Relaxed point defects in MoTeSe (Pnnm)

Each is one defect in a periodic cell, named by the atoms that it adds and removes. Nearby atoms may have rearranged, and its site needn't be the most stable one. Unless it was free, the lattice is the bulk crystal's, which may come from another functional.

Mo in place of one Se atom (Mo25Se23Te24, charge -2, atomic moments summing to 1.7 μB), loosely relaxed in r2SCAN+rVV10:
72
Lattice="11.8023 0 0 5.9011 0 -10.258 0 13.8078 0" pbc="T T T"
Se 7.073 1.92 -8.57
Se 12.948 1.891 -8.57
Mo 5.105 3.523 -8.555
Te 7.167 5.377 -8.552
Te 12.881 5.398 -8.559
Te 10.626 8.477 -8.557
Mo 6.716 10.358 -8.552
Se 16.556 11.953 -8.556
Te 16.549 8.478 -8.549
Mo 12.612 10.349 -8.55
Se 10.657 11.958 -8.549
Mo 10.925 3.397 -8.248
Te 4.086 1.605 -6.919
Mo 13.925 3.48 -6.883
Se 4.068 5.108 -6.879
Mo 8.054 3.466 -6.801
Se 7.706 8.768 -6.838
Se 13.609 8.764 -6.839
Mo 9.66 10.37 -6.841
Mo 15.565 10.365 -6.846
Te 7.683 12.241 -6.841
Te 13.591 12.242 -6.847
Te 9.918 1.465 -6.694
Se 9.951 5.106 -6.729
Se 12.91 1.904 -5.161
Mo 5.009 3.465 -5.196
Se 7.007 1.903 -5.106
Mo 10.916 3.469 -5.068
Te 7.008 5.318 -5.129
Te 12.917 5.318 -5.135
Te 4.742 8.486 -5.134
Te 10.643 8.488 -5.129
Mo 6.717 10.356 -5.132
Mo 12.619 10.357 -5.136
Se 4.756 11.951 -5.136
Se 10.657 11.951 -5.123
Te 4.02 1.457 -3.571
Mo 2.152 3.458 -3.457
Se 4.048 5.101 -3.531
Te 9.997 1.608 -3.352
Mo 8.023 3.481 -3.386
Se 9.976 5.102 -3.385
Se 7.706 8.765 -3.42
Se 13.608 8.772 -3.422
Mo 3.762 10.372 -3.421
Mo 9.666 10.364 -3.415
Te 7.689 12.238 -3.416
Te 13.584 12.243 -3.423
Mo 5.047 3.382 -2.027
Se 1.177 1.916 -1.688
Se 7.064 1.879 -1.702
Mo 11.012 3.523 -1.704
Te 1.273 5.373 -1.711
Te 6.986 5.398 -1.708
Te 4.724 8.476 -1.706
Te 10.648 8.478 -1.712
Mo 6.706 10.35 -1.711
Mo 12.617 10.36 -1.71
Se 4.755 11.963 -1.71
Se 10.655 11.954 -1.704
Te 4.191 1.742 -0.005
Te 10.03 1.656 -0.006
Mo 2.187 3.518 0
Mo 8.083 3.535 -0.007
Mo 4.753 4.721 -0.012
Se 10.04 5.128 -0.004
Se 1.805 8.771 -0.001
Se 7.701 8.757 -0.001
Mo 3.764 10.371 -0.005
Mo 9.666 10.355 -0.003
Te 7.691 12.228 -0.001
Te 1.796 12.251 -0.002

Mo in place of one Se atom (Mo25Se23Te24, charge +1, atomic moments summing to 0.9 μB), loosely relaxed in r2SCAN+rVV10:
72
Lattice="11.8023 0 0 5.9011 0 -10.258 0 13.8078 0" pbc="T T T"
Se 13.612 8.741 -10.246
Se 7.697 8.772 -10.246
Mo 15.567 10.342 -10.247
Mo 9.652 10.368 -10.247
Te 7.676 12.232 -10.247
Te 13.589 12.208 -10.249
Mo 10.904 3.464 -8.672
Se 12.953 1.919 -8.589
Mo 5.139 3.516 -8.585
Te 7.198 5.378 -8.573
Te 12.885 5.374 -8.615
Te 10.613 8.465 -8.56
Se 7.079 1.894 -8.539
Te 16.549 8.467 -8.535
Mo 6.71 10.347 -8.533
Mo 12.611 10.325 -8.544
Se 10.656 11.932 -8.529
Se 16.549 11.938 -8.534
Te 4.118 1.642 -6.879
Mo 13.92 3.503 -6.871
Se 4.111 5.084 -6.873
Se 10 5.05 -6.871
Te 9.999 1.605 -6.83
Mo 8.043 3.48 -6.809
Se 13.606 8.745 -6.831
Se 7.697 8.751 -6.826
Mo 9.656 10.341 -6.829
Mo 15.563 10.342 -6.83
Te 7.689 12.22 -6.818
Te 13.588 12.213 -6.838
Se 12.943 1.892 -5.184
Te 12.961 5.383 -5.162
Se 7.047 1.894 -5.105
Mo 5.11 3.495 -5.146
Mo 11.005 3.494 -5.137
Te 7.063 5.388 -5.13
Te 4.735 8.463 -5.118
Te 10.637 8.465 -5.119
Mo 6.711 10.332 -5.113
Mo 12.61 10.336 -5.127
Se 4.75 11.929 -5.115
Se 10.65 11.933 -5.119
Te 4.1 1.595 -3.463
Mo 2.149 3.475 -3.486
Te 10.012 1.646 -3.403
Mo 8.017 3.509 -3.415
Se 4.097 5.06 -3.432
Se 10.01 5.087 -3.416
Se 7.706 8.743 -3.405
Se 13.594 8.751 -3.411
Mo 3.753 10.338 -3.41
Mo 9.663 10.342 -3.408
Te 7.688 12.211 -3.401
Te 13.589 12.22 -3.42
Se 1.181 1.902 -1.75
Se 7.046 1.918 -1.705
Mo 11.035 3.518 -1.7
Te 1.308 5.366 -1.714
Te 6.984 5.381 -1.672
Te 4.71 8.464 -1.676
Te 10.648 8.467 -1.699
Mo 6.711 10.323 -1.695
Mo 12.611 10.348 -1.703
Se 4.754 11.928 -1.707
Se 10.648 11.938 -1.7
Mo 5.007 3.47 -1.643
Te 4.136 1.454 -0.02
Te 10.053 1.636 -0.015
Mo 2.289 3.44 -0.004
Mo 8.075 3.511 -0.013
Se 10.036 5.116 -0.013
Mo 4.076 5.257 -0.023

Mo in place of one Se atom (Mo25Se23Te24, charge -1, atomic moments summing to 0.8 μB), loosely relaxed in r2SCAN+rVV10:
72
Lattice="11.8023 0 0 5.9011 0 -10.258 0 13.8078 0" pbc="T T T"
Se 7.071 1.921 -8.578
Se 12.959 1.885 -8.569
Mo 5.1 3.522 -8.562
Te 7.166 5.376 -8.555
Te 10.623 8.482 -8.557
Mo 6.714 10.36 -8.552
Se 16.555 11.954 -8.555
Te 12.889 5.411 -8.546
Te 16.547 8.481 -8.548
Mo 12.61 10.347 -8.549
Se 10.656 11.958 -8.546
Mo 10.946 3.396 -8.258
Te 4.087 1.613 -6.913
Mo 13.909 3.477 -6.867
Se 4.067 5.097 -6.874
Mo 8.049 3.464 -6.804
Se 7.704 8.769 -6.838
Se 13.608 8.764 -6.837
Mo 9.66 10.369 -6.84
Mo 15.564 10.365 -6.846
Te 7.683 12.239 -6.841
Te 13.59 12.239 -6.847
Te 9.925 1.471 -6.699
Se 9.958 5.095 -6.734
Se 12.917 1.888 -5.15
Mo 5.035 3.465 -5.191
Se 7.012 1.888 -5.118
Mo 10.939 3.466 -5.072
Te 7.016 5.332 -5.142
Te 12.924 5.328 -5.126
Te 4.738 8.49 -5.132
Te 10.641 8.489 -5.128
Mo 6.716 10.355 -5.13
Mo 12.617 10.357 -5.133
Se 4.754 11.95 -5.135
Se 10.655 11.951 -5.123
Te 4.029 1.462 -3.565
Mo 2.148 3.457 -3.457
Se 4.054 5.093 -3.525
Te 9.994 1.611 -3.358
Mo 8.008 3.48 -3.406
Se 9.976 5.094 -3.394
Se 7.706 8.765 -3.421
Se 13.604 8.771 -3.42
Mo 3.757 10.37 -3.421
Mo 9.664 10.364 -3.415
Te 7.687 12.235 -3.417
Te 13.582 12.243 -3.422
Mo 5.066 3.382 -2.017
Se 1.172 1.919 -1.681
Se 7.073 1.875 -1.707
Mo 11.001 3.521 -1.699
Te 1.27 5.369 -1.71
Te 6.994 5.412 -1.722
Te 4.72 8.483 -1.706
Te 10.647 8.482 -1.712
Mo 6.707 10.348 -1.712
Mo 12.615 10.362 -1.711
Se 4.755 11.959 -1.71
Se 10.652 11.954 -1.704
Te 4.196 1.727 -0.004
Te 10.005 1.665 -0.004
Mo 2.204 3.514 0.001
Mo 8.039 3.554 -0.009
Mo 4.778 4.721 -0.011
Se 10.022 5.122 -0.004
Se 1.802 8.776 -0.001
Se 7.701 8.758 -0.001
Mo 3.759 10.375 -0.002
Mo 9.664 10.356 -0.001
Te 7.687 12.225 -0.001
Te 1.792 12.253 -0.001

Mo in place of one Te atom (Mo25Se24Te23, charge -2, atomic moments summing to 1.6 μB), loosely relaxed in r2SCAN+rVV10:
72
Lattice="11.8023 0 0 5.9011 0 -10.258 0 13.8078 0" pbc="T T T"
Mo 13.9 3.42 -10.22
Se 9.905 4.92 -10.173
Mo 9.588 2.2 -9.663
Se 7.075 1.799 -8.623
Se 12.973 1.786 -8.551
Te 13.096 5.433 -8.55
Te 10.705 8.461 -8.571
Te 16.605 8.478 -8.571
Mo 12.675 10.343 -8.575
Mo 6.783 10.351 -8.577
Se 10.719 11.948 -8.583
Se 16.626 11.953 -8.571
Mo 5.085 3.405 -8.538
Mo 11.21 3.525 -8.452
Te 7.014 5.298 -8.518
Te 10 1.477 -6.938
Mo 13.972 3.414 -6.879
Se 7.767 8.761 -6.862
Se 13.674 8.764 -6.858
Mo 9.729 10.357 -6.868
Mo 15.633 10.364 -6.861
Te 7.758 12.236 -6.867
Te 13.651 12.231 -6.864
Te 4.103 1.515 -6.827
Mo 7.964 3.349 -6.789
Se 4.116 4.993 -6.81
Se 9.923 5.015 -6.831
Se 12.916 1.854 -5.163
Mo 10.906 3.411 -5.168
Te 12.905 5.26 -5.19
Te 10.7 8.474 -5.152
Mo 12.676 10.349 -5.154
Mo 6.777 10.353 -5.154
Se 10.719 11.948 -5.156
Se 6.974 1.766 -5.079
Mo 5.025 3.374 -5.08
Te 6.993 5.236 -5.106
Te 4.803 8.477 -5.15
Se 4.819 11.953 -5.144
Te 9.949 1.518 -3.453
Se 9.896 5.012 -3.48
Mo 2.041 3.433 -3.41
Mo 7.974 3.375 -3.397
Se 4.049 4.982 -3.365
Se 7.766 8.757 -3.446
Se 13.67 8.761 -3.446
Mo 3.828 10.36 -3.438
Mo 9.721 10.364 -3.447
Te 7.745 12.234 -3.441
Te 13.65 12.231 -3.444
Te 4.007 1.53 -3.265
Te 12.815 5.453 -1.862
Se 1.043 1.793 -1.786
Mo 10.926 3.441 -1.804
Te 6.99 5.273 -1.691
Te 4.803 8.461 -1.735
Te 10.687 8.485 -1.733
Mo 6.774 10.346 -1.734
Mo 12.679 10.346 -1.735
Se 4.816 11.949 -1.721
Se 10.719 11.95 -1.731
Se 6.946 1.804 -1.626
Mo 5.014 3.401 -1.624
Mo 1.843 3.547 -0.214
Te 9.986 1.576 -0.032
Se 9.989 4.981 -0.018
Se 1.864 8.751 -0.024
Se 7.77 8.759 -0.026
Mo 3.829 10.343 -0.023
Mo 9.724 10.365 -0.019
Te 1.876 12.238 -0.029
Te 7.746 12.231 -0.024

Mo in place of one Te atom (Mo25Se24Te23, charge +1, atomic moments summing to 0.9 μB), loosely relaxed in r2SCAN+rVV10:
72
Lattice="11.8023 0 0 5.9011 0 -10.258 0 13.8078 0" pbc="T T T"
Se 7.753 8.768 -10.255
Se 13.665 8.769 -10.254
Mo 9.722 10.347 -10.254
Mo 15.621 10.373 -10.253
Te 7.778 12.244 -10.255
Te 13.642 12.235 -10.253
Mo 10.909 3.478 -8.705
Se 7.029 1.802 -8.613
Se 12.874 1.844 -8.627
Mo 5.052 3.407 -8.568
Te 12.963 5.316 -8.566
Se 10.712 11.953 -8.561
Te 7.006 5.304 -8.549
Te 10.698 8.485 -8.534
Te 16.596 8.497 -8.54
Mo 6.773 10.368 -8.547
Mo 12.671 10.355 -8.546
Se 16.612 11.961 -8.543
Te 9.941 1.516 -7.024
Mo 7.968 3.389 -6.875
Mo 13.884 3.39 -6.858
Se 9.922 4.998 -6.873
Te 4.067 1.522 -6.832
Se 4.06 4.964 -6.824
Se 7.757 8.776 -6.834
Se 13.662 8.771 -6.83
Mo 9.718 10.377 -6.84
Mo 15.616 10.378 -6.833
Te 7.741 12.242 -6.835
Te 13.637 12.241 -6.839
Se 12.886 1.796 -5.16
Mo 10.923 3.384 -5.198
Te 12.887 5.261 -5.167
Se 6.997 1.797 -5.139
Mo 5.028 3.38 -5.083
Te 6.988 5.256 -5.134
Te 4.787 8.498 -5.124
Te 10.688 8.496 -5.126
Mo 6.765 10.365 -5.126
Mo 12.666 10.363 -5.127
Se 4.806 11.967 -5.121
Se 10.708 11.965 -5.127
Se 9.953 4.967 -3.461
Te 9.966 1.523 -3.447
Mo 2.054 3.396 -3.428
Mo 7.981 3.391 -3.428
Se 4.023 4.99 -3.412
Se 7.76 8.773 -3.418
Se 13.66 8.777 -3.414
Mo 3.816 10.381 -3.411
Mo 9.716 10.378 -3.417
Te 7.737 12.241 -3.412
Te 13.639 12.245 -3.421
Te 4.027 1.525 -3.256
Se 1.123 1.811 -1.685
Se 6.977 1.84 -1.659
Mo 10.948 3.407 -1.715
Te 1.108 5.299 -1.738
Te 7.063 5.318 -1.727
Te 4.796 8.488 -1.717
Te 10.695 8.499 -1.71
Mo 6.769 10.358 -1.705
Mo 12.675 10.369 -1.706
Se 4.81 11.957 -1.684
Se 10.71 11.962 -1.704
Mo 5.018 3.472 -1.572
Te 9.971 1.531 -0.009
Mo 4.102 1.721 -0.021
Mo 2.168 3.436 -0.01
Mo 8.029 3.434 -0.014
Se 9.993 5.017 -0.014
Se 4.035 5.202 -0.011

Mo in place of one Te atom (Mo25Se24Te23, charge -1, atomic moments summing to 0.8 μB), loosely relaxed in r2SCAN+rVV10:
72
Lattice="11.8023 0 0 5.9011 0 -10.258 0 13.8078 0" pbc="T T T"
Mo 13.902 3.422 -10.224
Se 9.903 4.937 -10.169
Mo 9.585 2.198 -9.642
Se 7.052 1.773 -8.627
Se 12.969 1.792 -8.551
Mo 5.075 3.404 -8.561
Te 10.705 8.464 -8.568
Te 16.605 8.481 -8.572
Mo 12.678 10.342 -8.574
Mo 6.781 10.354 -8.578
Se 10.722 11.943 -8.584
Se 16.624 11.954 -8.571
Te 7.003 5.304 -8.51
Te 13.091 5.431 -8.547
Mo 11.199 3.528 -8.448
Te 10.004 1.471 -6.927
Mo 13.954 3.414 -6.863
Se 7.769 8.764 -6.863
Se 13.675 8.764 -6.856
Mo 9.732 10.36 -6.867
Mo 15.633 10.363 -6.861
Te 7.758 12.231 -6.868
Te 13.651 12.228 -6.863
Te 4.095 1.522 -6.829
Mo 7.982 3.334 -6.842
Se 4.109 4.986 -6.817
Se 9.921 5.019 -6.829
Se 12.918 1.845 -5.153
Mo 10.927 3.418 -5.173
Te 12.913 5.277 -5.177
Te 4.805 8.477 -5.151
Te 10.701 8.476 -5.151
Mo 12.678 10.349 -5.151
Mo 6.778 10.352 -5.154
Se 10.721 11.948 -5.153
Se 6.984 1.78 -5.101
Mo 5.032 3.378 -5.084
Te 7.006 5.226 -5.128
Se 4.818 11.951 -5.145
Te 9.956 1.526 -3.454
Se 9.901 5.009 -3.479
Mo 2.048 3.434 -3.413
Mo 7.976 3.377 -3.406
Se 4.055 4.982 -3.366
Se 7.768 8.757 -3.446
Se 13.67 8.759 -3.444
Mo 3.827 10.358 -3.439
Mo 9.722 10.364 -3.446
Te 7.745 12.231 -3.44
Te 13.652 12.229 -3.444
Te 4.012 1.531 -3.267
Se 1.046 1.804 -1.774
Mo 10.918 3.441 -1.784
Te 12.819 5.442 -1.85
Te 6.985 5.273 -1.698
Te 4.803 8.462 -1.736
Te 10.69 8.487 -1.733
Mo 6.776 10.344 -1.735
Mo 12.68 10.347 -1.735
Se 4.818 11.943 -1.722
Se 10.72 11.95 -1.732
Se 6.943 1.811 -1.63
Mo 5.004 3.408 -1.613
Mo 1.843 3.545 -0.178
Te 9.973 1.564 -0.037
Se 9.976 4.995 -0.02
Se 1.862 8.751 -0.024
Se 7.773 8.759 -0.026
Mo 3.829 10.339 -0.024
Mo 9.726 10.366 -0.021
Te 1.877 12.231 -0.031
Te 7.747 12.228 -0.024

Mo in place of one Te atom (Mo25Se24Te23, charge -3, atomic moments summing to 0.9 μB), loosely relaxed in r2SCAN+rVV10:
72
Lattice="11.8023 0 0 5.9011 0 -10.258 0 13.8078 0" pbc="T T T"
Mo 13.897 3.422 -10.217
Se 9.91 4.95 -10.176
Mo 9.586 2.232 -9.606
Se 7.072 1.781 -8.625
Se 12.962 1.788 -8.553
Mo 5.082 3.402 -8.553
Te 13.103 5.451 -8.55
Te 10.703 8.449 -8.577
Te 16.61 8.479 -8.574
Mo 12.663 10.34 -8.581
Mo 6.791 10.354 -8.585
Se 10.717 11.961 -8.584
Se 16.632 11.953 -8.576
Mo 11.21 3.537 -8.464
Te 7.021 5.285 -8.526
Te 9.98 1.435 -6.934
Mo 13.956 3.416 -6.875
Se 7.77 8.767 -6.866
Se 13.674 8.767 -6.862
Mo 9.737 10.359 -6.871
Mo 15.639 10.366 -6.863
Te 7.772 12.245 -6.87
Te 13.649 12.227 -6.867
Te 4.097 1.523 -6.829
Mo 7.956 3.332 -6.788
Se 4.114 4.982 -6.813
Se 9.917 5.007 -6.833
Se 12.91 1.85 -5.166
Mo 10.912 3.42 -5.167
Te 12.906 5.273 -5.184
Te 10.702 8.467 -5.158
Mo 12.673 10.347 -5.155
Mo 6.78 10.357 -5.157
Se 10.722 11.953 -5.158
Se 6.965 1.757 -5.074
Mo 5.026 3.372 -5.071
Te 6.992 5.233 -5.108
Te 4.807 8.482 -5.149
Se 4.82 11.954 -5.145
Te 9.95 1.521 -3.463
Se 9.895 5.012 -3.477
Se 7.768 8.761 -3.45
Mo 9.727 10.365 -3.452
Mo 2.034 3.432 -3.411
Mo 7.972 3.371 -3.401
Se 4.046 4.976 -3.359
Se 13.67 8.76 -3.447
Mo 3.827 10.362 -3.438
Te 7.751 12.237 -3.439
Te 13.65 12.232 -3.441
Te 4.003 1.532 -3.255
Te 12.817 5.453 -1.856
Se 1.038 1.79 -1.787
Mo 10.921 3.441 -1.797
Te 6.986 5.273 -1.691
Te 4.806 8.455 -1.736
Te 10.689 8.483 -1.739
Mo 6.778 10.344 -1.73
Mo 12.681 10.345 -1.733
Se 4.818 11.947 -1.718
Se 10.722 11.952 -1.731
Se 6.946 1.804 -1.624
Mo 5.011 3.398 -1.607
Mo 1.862 3.536 -0.222
Te 9.976 1.569 -0.037
Se 9.985 4.986 -0.018
Se 1.867 8.747 -0.027
Se 7.772 8.755 -0.026
Mo 3.833 10.342 -0.015
Mo 9.728 10.364 -0.021
Te 7.748 12.231 -0.023
Te 1.887 12.252 -0.023

One Te vacancy (Mo48Se48Te47, charge -2), relaxed in r2SCAN+rVV10:
143
Lattice="11.8023 0 10.258 -11.8023 0 10.258 0 -13.8078 10.258" pbc="T T T"
Te 1.818 -1.585 3.419
Te -1.134 -5.336 5.131
Mo 0.845 -3.467 5.13
Se -1.114 -1.865 5.131
Se 1.838 -5.055 6.839
Mo -2.106 -3.454 6.841
Mo 3.795 -3.448 6.833
Te -4.084 -1.582 6.842
Te 1.815 -1.581 6.839
Te -1.129 -5.338 8.548
Te 4.771 -5.325 8.544
Mo -5.061 -3.465 8.549
Mo 0.845 -3.466 8.549
Mo 6.748 -3.457 8.547
Se -1.113 -1.863 8.547
Se 4.786 -1.86 8.546
Mo -0.828 -10.375 8.559
Te 1.162 -8.516 8.591
Se -7.017 -1.86 8.557
Se 4.089 -8.607 10.243
Se -1.823 -8.801 10.261
Se -4.064 -5.052 10.257
Se 1.839 -5.052 10.26
Mo -8.005 -3.464 10.257
Mo -2.104 -3.451 10.257
Mo 3.797 -3.449 10.259
Te -9.969 -1.581 10.26
Te -4.087 -1.583 10.257
Te 1.817 -1.582 10.259
Te 7.723 -1.578 10.258
Mo 2.278 -10.303 10.387
Mo 4.871 -10.274 11.934
Se 1.208 -11.966 11.957
Mo -0.817 -10.377 11.971
Te -4.768 -8.524 11.966
Te 1.128 -8.468 11.969
Te -7.032 -5.341 11.97
Te -1.134 -5.332 11.97
Te 4.77 -5.326 11.974
Mo -5.06 -3.466 11.966
Mo 0.844 -3.463 11.97
Mo 6.748 -3.458 11.97
Se -7.018 -1.863 11.959
Se -1.114 -1.86 11.966
Se 4.788 -1.859 11.97
Se 10.69 -1.865 11.968
Te 4.027 -12.252 13.556
Te -1.801 -12.252 13.679
Mo -3.8 -10.395 13.681
Mo 2.106 -10.343 13.681
Se -7.743 -8.797 13.68
Se -1.839 -8.796 13.679
Se 4.058 -8.724 13.694
Se -9.965 -5.053 13.677
Se -4.064 -5.05 13.677
Se 7.736 -5.053 13.677
Se 1.837 -5.048 13.682
Mo -8.005 -3.451 13.674
Mo 9.696 -3.453 13.678
Mo -2.106 -3.448 13.676
Mo 3.795 -3.446 13.683
Te -4.087 -1.579 13.671
Te 1.817 -1.577 13.679
Te 7.723 -1.578 13.679
Se -4.803 -11.97 15.408
Se 1.111 -11.959 15.379
Se 6.994 -11.984 15.366
Mo -6.76 -10.37 15.416
Mo -0.858 -10.374 15.403
Mo 5.032 -10.383 15.355
Te -4.778 -8.507 15.385
Te 1.111 -8.498 15.408
Te 7.021 -8.529 15.384
Te -7.03 -5.333 15.382
Te -1.132 -5.329 15.387
Te 4.769 -5.33 15.391
Mo -5.056 -3.459 15.384
Mo 0.845 -3.457 15.39
Mo 6.747 -3.46 15.387
Se -7.016 -1.858 15.381
Se -1.115 -1.858 15.387
Se 4.788 -1.856 15.393
Te 4.071 -12.257 17.067
Te -1.853 -12.249 17.115
Mo -9.667 -10.351 17.079
Mo -3.821 -10.37 17.107
Mo 2.092 -10.389 17.104
Mo 8.006 -10.406 17.092
Se -1.855 -8.781 17.105
Se 4.062 -8.801 17.092
Se 9.967 -8.8 17.101
Se -7.751 -8.71 17.06
Se 7.736 -5.052 17.095
Se -4.065 -5.047 17.094
Se 1.837 -5.047 17.097
Mo -2.105 -3.448 17.096
Mo 3.797 -3.446 17.101
Te -4.082 -1.577 17.094
Te 1.82 -1.572 17.103
Te -7.73 -12.226 17.237
Se 1.092 -11.975 18.811
Se 7.018 -11.99 18.805
Se -4.928 -11.903 18.845
Mo -0.864 -10.368 18.815
Mo 5.054 -10.392 18.8
Mo -6.824 -10.211 18.803
Te -4.781 -8.452 18.793
Te 1.122 -8.511 18.816
Te 7.038 -8.53 18.804
Te -1.13 -5.331 18.805
Te 4.77 -5.339 18.801
Mo 0.848 -3.461 18.81
Se -1.112 -1.863 18.808
Se -10.554 -11.89 18.904
Te 4.074 -12.259 20.519
Te 10.02 -12.259 20.52
Te -1.88 -12.233 20.516
Mo -3.843 -10.353 20.501
Mo 2.092 -10.392 20.52
Mo 8.015 -10.404 20.52
Se -1.863 -8.778 20.522
Se 4.063 -8.804 20.516
Se 1.834 -5.057 20.515
Se -4.067 -5.047 20.516
Mo -2.105 -3.452 20.516
Se 1.094 -11.976 22.23
Se 7.015 -11.988 22.232
Se -4.952 -11.898 22.167
Mo -0.866 -10.374 22.222
Mo 5.053 -10.388 22.233
Te -4.834 -8.496 22.23
Te 1.118 -8.513 22.228
Te -1.133 -5.334 22.226
Mo 0.847 -3.465 22.224
Te -1.853 -12.256 23.92
Mo -3.831 -10.386 23.924
Mo 2.088 -10.387 23.94
Se -1.866 -8.791 23.93
Te 4.071 -12.25 23.974
Mo -0.858 -10.381 25.636
Te 1.109 -8.498 25.645
Se 1.115 -11.965 25.664
Te -1.791 -12.261 27.363
